Relaxed crystal structures

Cs2AgYF6 (Fm-3m), relaxed in HSE06:
{"group": "Fm-3m", "cell": {"a": 9.322}, "sites": [["Cs", "8c", 0.25, 0.25, 0.25], ["Ag", "4a", 0, 0, 0], ["Y", "4b", 0.5, 0.5, 0.5], ["F", "24e", 0.2675, 0, 0]]}

CsTlF3 (Fm-3m), relaxed in HSE06:
{"group": "Fm-3m", "cell": {"a": 9.674}, "sites": [["Cs", "8c", 0.25, 0.25, 0.25], ["Tl", "4a", 0, 0, 0], ["Tl", "4b", 0.5, 0.5, 0.5], ["F", "24e", 0.2761, 0, 0]]}

Cs2LiTlF6 (Fm-3m), relaxed in HSE06:
{"group": "Fm-3m", "cell": {"a": 8.843}, "sites": [["Cs", "8c", 0.25, 0.25, 0.25], ["Li", "4a", 0, 0, 0], ["Tl", "4b", 0.5, 0.5, 0.5], ["F", "24e", 0.2532, 0, 0]]}

Cs2NaLuF6 (Fm-3m), relaxed in HSE06:
{"group": "Fm-3m", "cell": {"a": 9.069}, "sites": [["Cs", "8c", 0.25, 0.25, 0.25], ["Na", "4a", 0, 0, 0], ["Lu", "4b", 0.5, 0.5, 0.5], ["F", "24e", 0.2635, 0, 0]]}

Cs2PbHgF6 (Fm-3m), relaxed in HSE06:
{"group": "Fm-3m", "cell": {"a": 9.47}, "sites": [["Cs", "8c", 0.25, 0.25, 0.25], ["Pb", "4a", 0, 0, 0], ["Hg", "4b", 0.5, 0.5, 0.5], ["F", "24e", 0.2559, 0, 0]]}

Cs2MgHgF6 (Fm-3m), relaxed in HSE06:
{"group": "Fm-3m", "cell": {"a": 8.774}, "sites": [["Cs", "8c", 0.25, 0.25, 0.25], ["Mg", "4a", 0, 0, 0], ["Hg", "4b", 0.5, 0.5, 0.5], ["F", "24e", 0.2329, 0, 0]]}

Cs2HgZnF6 (Fm-3m), relaxed in HSE06:
{"group": "Fm-3m", "cell": {"a": 8.826}, "sites": [["Cs", "8c", 0.25, 0.25, 0.25], ["Zn", "4a", 0, 0, 0], ["Hg", "4b", 0.5, 0.5, 0.5], ["F", "24e", 0.2352, 0, 0]]}
